Relaxed crystal structures

BaGaAlTe4 (P4/nbm), relaxed in r2SCAN+rVV10:
{"group": "P4/nbm", "origin": 2, "cell": {"a": 8.511, "c": 6.724}, "sites": [["Ba", "2a", 0.25, 0.25, 0], ["Ga", "2c", 0.75, 0.25, 0], ["Al", "2d", 0.75, 0.25, 0.5], ["Te", "8m", 0.0812, 0.9188, 0.2525]]}
